Relaxed structures: Fd-3m PrPt2(110) on Im-3m Ta(110)

2 cells of PrPt2(110) on 11 of Ta(110), with [1-10] along [1-13]; the film is strained by −0.6% and −0.6% in the plane and +0.8% along its normal. The learned potential PET-MAD placed the film on the substrate, for up to three pairs of terminations. DFT then relaxed up to 6 Å on each side of the interface, with the rest of the substrate held and the rest of the film rigid, and the same atoms of each slab alone.

The interface (20 Pr, 40 Pt and 55 Ta atoms), relaxed in r2SCAN+rVV10:
115
Lattice="0.9509 5.3791 0 -15.2144 2.6896 0 0 0 38.4" pbc="T T F"
Ta -12.361 2.687 7.329
Ta -9.508 2.687 7.329
Ta -6.656 2.687 7.329
Ta -3.803 2.687 7.329
Ta -0.95 2.687 7.329
Ta -13.312 5.377 7.329
Ta -10.459 5.377 7.329
Ta -7.607 5.377 7.329
Ta -4.754 5.377 7.329
Ta -1.901 5.377 7.329
Ta 0.952 5.377 7.329
Ta -4.754 1.344 9.534
Ta -1.902 1.344 9.534
Ta -14.263 4.034 9.534
Ta -11.411 4.034 9.534
Ta -8.558 4.034 9.534
Ta -5.705 4.034 9.534
Ta -2.852 4.034 9.534
Ta 0 4.034 9.534
Ta -12.361 6.723 9.534
Ta -9.509 6.723 9.534
Ta -6.656 6.723 9.534
Ta 0 0 11.898
Ta -12.362 2.69 11.898
Ta -9.509 2.69 11.898
Ta -6.656 2.69 11.898
Ta -3.804 2.69 11.898
Ta -0.951 2.69 11.898
Ta -13.313 5.379 11.898
Ta -10.46 5.379 11.898
Ta -7.607 5.379 11.898
Ta -4.755 5.379 11.898
Ta -1.902 5.379 11.898
Ta -7.552 1.419 14.156
Ta -4.739 1.371 14.216
Ta -14.251 4.001 14.192
Ta -11.381 4.005 14.216
Ta -0.001 3.998 14.205
Ta -8.56 4.063 14.217
Ta -5.695 4.064 14.204
Ta -12.391 6.642 14.158
Ta -9.494 6.725 14.245
Ta -1.924 1.304 14.251
Ta -2.813 4.06 14.252
Ta -12.343 2.488 16.365
Ta -7.61 5.598 16.369
Ta -14.205 8.008 16.425
Ta -0.95 2.6 16.498
Ta -3.748 2.747 16.498
Ta -6.595 2.802 16.535
Ta -13.312 5.241 16.538
Ta -4.78 5.415 16.467
Ta -10.453 5.306 16.624
Ta -9.48 2.784 16.651
Ta -1.869 5.35 16.777
Pt -4.67 1.315 18.488
Pt -12.059 3.684 18.534
Pt 0.073 4.002 18.476
Pt -7.661 4.353 18.534
Pt -9.419 6.675 18.746
Pt -2.296 2.658 18.971
Pr -7.459 1.711 19.581
Pr -14.935 3.874 19.553
Pr -4.837 4.141 19.595
Pr -12.342 6.309 19.587
Pt -1.813 5.349 19.77
Pt -9.853 3.971 19.872
Pt -4.38 1.633 21.163
Pt -11.977 3.018 21.166
Pt -0.159 3.697 21.156
Pt -7.771 4.988 21.178
Pr -1.526 1.137 22.437
Pr -2.996 4.188 22.448
Pr -10.62 5.507 22.44
Pr -9.13 2.496 22.457
Pt -6.04 3.347 22.513
Pt -13.703 4.668 22.498
Pt -5.611 6.043 22.508
Pt -13.186 7.351 22.507
Pt -4.406 1.653 23.867
Pt -12.013 2.998 23.867
Pt -0.125 3.667 23.87
Pt -7.732 5.011 23.87
Pr -7.264 2.16 25.255
Pt -2.267 2.663 25.254
Pr -14.871 3.505 25.255
Pt -9.874 4.008 25.254
Pr -4.871 4.508 25.256
Pt -1.786 5.352 25.252
Pr -12.479 5.853 25.256
Pt -9.393 6.697 25.252
Pt -4.428 1.656 26.648
Pt -12.036 3 26.648
Pt -0.101 3.666 26.647
Pt -7.708 5.01 26.647
Pr -1.48 1.137 27.958
Pr -9.087 2.482 27.958
Pr -3.055 4.19 27.956
Pr -10.662 5.535 27.956
Pt -6.072 3.334 28.089
Pt -13.679 4.679 28.089
Pt -5.591 6.022 28.089
Pt -13.198 7.367 28.089
Pt -4.71 1.711 29.783
Pt -12.318 3.056 29.783
Pt 0.157 3.622 29.758
Pt -7.45 4.967 29.758
Pt -2.272 2.667 30.425
Pt -9.879 4.012 30.425
Pt -1.795 5.356 30.424
Pt -9.402 6.701 30.424
Pr 0.121 0.858 30.972
Pr -7.486 2.203 30.972
Pr -4.682 4.484 30.963
Pr -12.289 5.829 30.963

The strained slab of Fd-3m PrPt2(110) alone (20 Pr and 40 Pt atoms), relaxed in r2SCAN+rVV10:
60
Lattice="0.9509 5.3791 0 -15.2144 2.6896 0 0 0 25.92" pbc="T T F"
Pr -4.332 4.418 6.589
Pr -11.939 5.763 6.588
Pt -4.326 1.642 6.947
Pt -11.933 2.987 6.947
Pt 0.428 3.576 7.099
Pt -7.179 4.921 7.099
Pr -7.025 2.12 8.084
Pr -14.632 3.465 8.084
Pt -2.128 2.643 8.235
Pt -9.735 3.988 8.235
Pt -1.653 5.326 8.235
Pt -9.26 6.671 8.235
Pt -4.32 1.639 9.591
Pt -11.927 2.984 9.591
Pt -0.09 3.666 9.664
Pt -7.697 5.011 9.664
Pr -3.121 4.201 10.665
Pr -10.729 5.546 10.665
Pr -1.502 1.141 10.916
Pr -9.11 2.486 10.917
Pt -6.051 3.32 10.982
Pt -13.658 4.665 10.983
Pt -5.572 6.032 10.985
Pt -13.179 7.377 10.985
Pt -4.368 1.648 12.312
Pt -11.976 2.993 12.312
Pt -0.088 3.662 12.315
Pt -7.695 5.006 12.315
Pr -7.226 2.155 13.7
Pt -2.23 2.658 13.698
Pr -14.834 3.5 13.7
Pt -9.837 4.003 13.698
Pr -4.834 4.503 13.701
Pt -1.749 5.347 13.696
Pr -12.441 5.848 13.701
Pt -9.356 6.692 13.696
Pt -4.391 1.65 15.092
Pt -11.999 2.995 15.092
Pt -0.063 3.66 15.091
Pt -7.671 5.005 15.091
Pr -1.442 1.132 16.403
Pr -9.05 2.477 16.403
Pr -3.018 4.185 16.4
Pr -10.625 5.529 16.4
Pt -6.035 3.329 16.533
Pt -13.642 4.674 16.533
Pt -5.554 6.017 16.534
Pt -13.161 7.362 16.534
Pt -4.673 1.706 18.227
Pt -12.28 3.051 18.227
Pt 0.195 3.617 18.202
Pt -7.413 4.962 18.202
Pt -2.235 2.662 18.869
Pt -9.842 4.006 18.869
Pt -1.758 5.351 18.868
Pt -9.365 6.696 18.868
Pr -7.449 2.198 19.417
Pr -15.056 3.542 19.417
Pr -4.645 4.479 19.407
Pr -12.252 5.824 19.407

The interface (20 Pr, 40 Pt and 55 Ta atoms), relaxed in r2SCAN+rVV10:
115
Lattice="0.9509 5.3791 0 -15.2144 2.6896 0 0 0 38.4" pbc="T T F"
Ta -12.361 2.687 7.077
Ta -9.508 2.687 7.077
Ta -6.656 2.687 7.077
Ta -3.803 2.687 7.077
Ta -0.95 2.687 7.077
Ta -13.312 5.377 7.077
Ta -10.459 5.377 7.077
Ta -7.607 5.377 7.077
Ta -4.754 5.377 7.077
Ta -1.901 5.377 7.077
Ta 0.952 5.377 7.077
Ta -4.754 1.344 9.282
Ta -1.902 1.344 9.282
Ta -14.263 4.034 9.282
Ta -11.411 4.034 9.282
Ta -8.558 4.034 9.282
Ta -5.705 4.034 9.282
Ta -2.852 4.034 9.282
Ta 0 4.034 9.282
Ta -12.361 6.723 9.282
Ta -9.509 6.723 9.282
Ta -6.656 6.723 9.282
Ta 0 0 11.647
Ta -12.362 2.69 11.647
Ta -9.509 2.69 11.647
Ta -6.656 2.69 11.647
Ta -3.804 2.69 11.647
Ta -0.951 2.69 11.647
Ta -13.313 5.379 11.647
Ta -10.46 5.379 11.647
Ta -7.607 5.379 11.647
Ta -4.755 5.379 11.647
Ta -1.902 5.379 11.647
Ta -8.603 4.001 13.916
Ta -5.705 3.975 13.938
Ta -0.001 4.042 13.928
Ta -14.23 4.103 13.889
Ta -6.664 6.661 13.92
Ta -4.735 1.287 14.004
Ta -1.914 1.299 13.976
Ta -2.839 3.97 14.017
Ta -11.401 4.107 14.002
Ta -12.329 6.795 13.98
Ta -9.507 6.78 14.008
Ta -6.644 2.517 16.134
Ta -15.059 2.834 16.086
Ta -7.68 5.193 16.108
Ta -1.054 2.633 16.241
Ta -4.814 5.223 16.173
Ta -13.34 5.471 16.213
Ta -9.499 2.782 16.366
Ta -12.258 2.916 16.407
Ta -1.941 5.309 16.38
Ta -10.449 5.575 16.383
Ta -3.831 2.575 16.476
Pt 0.204 4.189 18.03
Pt -7.007 6.518 18.133
Pt -10.484 1.91 18.716
Pt -2.316 3.62 18.682
Pt -9.769 4.511 18.712
Pt -2.444 0.945 18.847
Pr -6.875 3.563 19.085
Pr -4.343 5.745 19.144
Pr -14.742 4.124 19.159
Pr -12.232 6.377 19.176
Pt -11.843 3.639 20.43
Pt -4.168 2.651 20.469
Pt -0.197 4.48 20.607
Pt -7.864 5.907 20.575
Pt -6.479 1.563 21.818
Pr -1.46 1.981 21.835
Pr -9.055 3.27 21.759
Pt -13.62 5.425 21.835
Pt -14.059 2.722 21.855
Pt -5.94 4.253 21.875
Pr -2.875 5.031 21.93
Pr -10.517 6.268 21.946
Pt -4.337 2.478 23.238
Pt -11.941 3.792 23.232
Pt -0.014 4.464 23.28
Pt -7.635 5.832 23.265
Pt -2.664 0.788 24.619
Pt -10.272 2.132 24.619
Pr -7.191 2.975 24.622
Pt -2.195 3.478 24.621
Pr -14.798 4.32 24.622
Pt -9.802 4.822 24.621
Pr -4.799 5.323 24.623
Pr -12.406 6.668 24.623
Pt -4.33 2.463 26.048
Pt -11.937 3.808 26.048
Pt -0.011 4.476 25.952
Pt -7.618 5.821 25.952
Pr -1.472 1.959 27.347
Pr -9.079 3.304 27.347
Pt -6.469 1.46 27.442
Pt -14.077 2.805 27.442
Pt -6.003 4.141 27.436
Pr -3.058 5.013 27.42
Pt -13.61 5.486 27.436
Pr -10.665 6.358 27.42
Pt -0.095 4.489 28.657
Pt -7.702 5.833 28.657
Pt -4.683 2.534 29.201
Pt -12.29 3.879 29.201
Pt -2.729 0.819 29.919
Pt -10.336 2.164 29.919
Pt -2.263 3.476 29.923
Pt -9.87 4.821 29.923
Pr 0.205 1.678 30.454
Pr -7.402 3.022 30.454
Pr -4.528 5.282 30.632
Pr -12.135 6.627 30.632
Pt 0.27 4.441 31.258
Pt -7.337 5.786 31.258

The strained slab of Fd-3m PrPt2(110) alone (20 Pr and 40 Pt atoms), relaxed in r2SCAN+rVV10:
60
Lattice="0.9509 5.3791 0 -15.2144 2.6896 0 0 0 26.88" pbc="T T F"
Pt 0.21 4.426 6.819
Pt -7.398 5.772 6.819
Pr 0.185 1.656 7.754
Pr -7.423 3.002 7.752
Pr -4.703 5.294 7.793
Pr -12.309 6.638 7.792
Pt -2.722 0.795 8.2
Pt -10.328 2.14 8.199
Pt -2.252 3.463 8.199
Pt -9.859 4.809 8.198
Pt -4.613 2.505 9.036
Pt -12.22 3.848 9.037
Pt -0.088 4.477 9.421
Pt -7.695 5.822 9.421
Pt -6.49 1.449 10.682
Pr -1.465 1.947 10.742
Pt -14.098 2.796 10.683
Pr -9.071 3.291 10.742
Pt -6.017 4.135 10.683
Pr -2.987 4.989 10.73
Pt -13.623 5.481 10.682
Pr -10.594 6.334 10.73
Pt -4.323 2.451 12.032
Pt -11.93 3.796 12.032
Pt -0.047 4.468 12.099
Pt -7.654 5.813 12.099
Pt -2.675 0.774 13.456
Pt -10.282 2.119 13.456
Pr -7.201 2.962 13.46
Pt -2.205 3.464 13.458
Pr -14.809 4.306 13.46
Pt -9.812 4.809 13.458
Pr -4.809 5.31 13.461
Pr -12.416 6.654 13.461
Pt -0.021 4.463 14.79
Pt -7.628 5.808 14.79
Pt -4.34 2.449 14.886
Pt -11.947 3.794 14.886
Pr -1.482 1.946 16.185
Pr -9.09 3.291 16.185
Pt -6.48 1.447 16.28
Pt -14.087 2.792 16.28
Pt -6.013 4.127 16.274
Pr -3.068 5 16.258
Pt -13.62 5.472 16.274
Pr -10.675 6.345 16.258
Pt -0.105 4.475 17.495
Pt -7.713 5.82 17.495
Pt -4.693 2.521 18.039
Pt -12.301 3.866 18.039
Pt -2.739 0.806 18.757
Pt -10.346 2.151 18.757
Pt -2.273 3.463 18.761
Pt -9.88 4.808 18.761
Pr 0.195 1.664 19.292
Pr -7.413 3.009 19.292
Pr -4.538 5.269 19.47
Pr -12.145 6.613 19.47
Pt 0.26 4.428 20.096
Pt -7.347 5.773 20.096

The interface (20 Pr, 40 Pt and 55 Ta atoms), relaxed in r2SCAN+rVV10:
115
Lattice="0.9509 5.3791 0 -15.2144 2.6896 0 0 0 38.4" pbc="T T F"
Ta -12.361 2.687 7.247
Ta -9.508 2.687 7.247
Ta -6.656 2.687 7.247
Ta -3.803 2.687 7.247
Ta -0.95 2.687 7.247
Ta -13.312 5.377 7.247
Ta -10.459 5.377 7.247
Ta -7.607 5.377 7.247
Ta -4.754 5.377 7.247
Ta -1.901 5.377 7.247
Ta 0.952 5.377 7.247
Ta -4.754 1.344 9.452
Ta -1.902 1.344 9.452
Ta -14.263 4.034 9.452
Ta -11.411 4.034 9.452
Ta -8.558 4.034 9.452
Ta -5.705 4.034 9.452
Ta -2.852 4.034 9.452
Ta 0 4.034 9.452
Ta -12.361 6.723 9.452
Ta -9.509 6.723 9.452
Ta -6.656 6.723 9.452
Ta 0 0 11.816
Ta -12.362 2.69 11.816
Ta -9.509 2.69 11.816
Ta -6.656 2.69 11.816
Ta -3.804 2.69 11.816
Ta -0.951 2.69 11.816
Ta -13.313 5.379 11.816
Ta -10.46 5.379 11.816
Ta -7.607 5.379 11.816
Ta -4.755 5.379 11.816
Ta -1.902 5.379 11.816
Ta -4.72 1.324 14.124
Ta -1.907 1.263 14.133
Ta -7.636 1.369 14.123
Ta -14.278 3.995 14.136
Ta -5.702 4.037 14.064
Ta -12.344 6.763 14.136
Ta -9.499 6.808 14.132
Ta -2.849 3.939 14.152
Ta -0.006 3.979 14.168
Ta -11.4 4.093 14.167
Ta -8.557 4.131 14.151
Ta -6.593 2.74 16.21
Ta -4.807 5.337 16.214
Ta -13.307 5.38 16.308
Ta -1.013 2.498 16.444
Ta -9.431 2.876 16.434
Ta -1.97 5.198 16.435
Ta -10.385 5.572 16.445
Ta -12.35 2.82 16.517
Ta -14.268 7.938 16.527
Ta -3.793 2.563 16.613
Ta -7.606 5.513 16.609
Pt -2.183 0.929 18.664
Pt -1.828 3.635 18.723
Pt -9.549 4.447 18.722
Pt -9.202 7.154 18.667
Pr -7.005 2.838 19.044
Pr -4.372 5.247 19.046
Pr -14.535 4.29 19.156
Pr -12.056 6.491 19.158
Pt -3.912 2.408 20.235
Pt -7.467 5.681 20.236
Pt -11.561 3.595 20.323
Pt 0.186 4.498 20.317
Pt -6.164 1.355 21.626
Pt -5.689 4.045 21.64
Pr -1.2 1.931 21.726
Pt -13.772 2.701 21.725
Pr -8.8 3.141 21.711
Pr -2.576 4.95 21.712
Pt -13.295 5.391 21.712
Pr -10.176 6.161 21.728
Pt -4.047 2.376 23.047
Pt -7.329 5.714 23.046
Pt -11.648 3.709 23.079
Pt 0.269 4.38 23.076
Pt -2.357 0.684 24.418
Pt -9.964 2.029 24.418
Pr -6.884 2.872 24.422
Pt -1.887 3.374 24.42
Pr -14.491 4.216 24.422
Pt -9.494 4.719 24.42
Pr -4.491 5.22 24.422
Pr -12.099 6.565 24.422
Pt -4.024 2.361 25.805
Pt -11.631 3.706 25.805
Pt 0.253 4.382 25.802
Pt -7.354 5.727 25.802
Pt -6.163 1.355 27.167
Pt -13.77 2.7 27.167
Pt -5.691 4.045 27.166
Pt -13.298 5.389 27.166
Pr -1.082 1.844 27.274
Pr -8.689 3.189 27.274
Pr -2.699 4.905 27.276
Pr -10.306 6.25 27.276
Pt -4.059 2.369 28.519
Pt -11.666 3.714 28.519
Pt 0.283 4.375 28.513
Pt -7.325 5.72 28.513
Pt -2.362 0.687 29.851
Pt -9.969 2.032 29.851
Pt -1.886 3.376 29.851
Pt -9.493 4.721 29.851
Pr -7.121 2.922 30.688
Pr -14.728 4.267 30.688
Pr -4.258 5.186 30.699
Pr -11.865 6.53 30.699
Pt -4.217 2.405 31.139
Pt -11.825 3.75 31.139
Pt 0.446 4.359 31.131
Pt -7.161 5.703 31.131

The strained slab of Fd-3m PrPt2(110) alone (20 Pr and 40 Pt atoms), relaxed in r2SCAN+rVV10:
60
Lattice="0.9509 5.3791 0 -15.2144 2.6896 0 0 0 25.6" pbc="T T F"
Pr -7.064 2.915 6.761
Pr -14.672 4.26 6.761
Pr -4.296 5.199 6.764
Pr -11.904 6.544 6.764
Pt -2.35 0.695 7.168
Pt -9.957 2.04 7.168
Pt -1.877 3.385 7.168
Pt -9.484 4.73 7.168
Pt -4.233 2.413 7.958
Pt -11.84 3.757 7.958
Pt 0.481 4.353 7.958
Pt -7.126 5.698 7.958
Pt -6.154 1.365 9.524
Pt -13.761 2.709 9.524
Pt -5.68 4.054 9.524
Pt -13.287 5.399 9.524
Pr -1.12 1.862 9.641
Pr -8.727 3.207 9.641
Pr -2.631 4.903 9.642
Pr -10.238 6.248 9.642
Pt -4.029 2.376 10.913
Pt -11.636 3.721 10.913
Pt 0.277 4.389 10.912
Pt -7.331 5.733 10.912
Pt -2.348 0.695 12.295
Pt -9.955 2.04 12.295
Pr -6.875 2.882 12.298
Pt -1.878 3.385 12.297
Pr -14.482 4.227 12.298
Pt -9.485 4.73 12.297
Pr -4.482 5.23 12.299
Pr -12.09 6.575 12.299
Pt -4.015 2.371 13.682
Pt -11.622 3.716 13.682
Pt 0.263 4.392 13.679
Pt -7.345 5.737 13.679
Pt -6.154 1.365 15.044
Pt -13.761 2.71 15.044
Pt -5.682 4.055 15.043
Pt -13.289 5.4 15.043
Pr -1.073 1.855 15.151
Pr -8.68 3.2 15.151
Pr -2.69 4.915 15.153
Pr -10.297 6.26 15.153
Pt -4.05 2.38 16.396
Pt -11.657 3.725 16.396
Pt 0.292 4.385 16.39
Pt -7.315 5.73 16.39
Pt -2.353 0.697 17.727
Pt -9.96 2.042 17.727
Pt -1.876 3.387 17.728
Pt -9.484 4.731 17.728
Pr -7.112 2.933 18.565
Pr -14.719 4.277 18.565
Pr -4.249 5.196 18.576
Pr -11.856 6.541 18.576
Pt -4.208 2.415 19.016
Pt -11.815 3.76 19.016
Pt 0.455 4.369 19.008
Pt -7.152 5.714 19.008
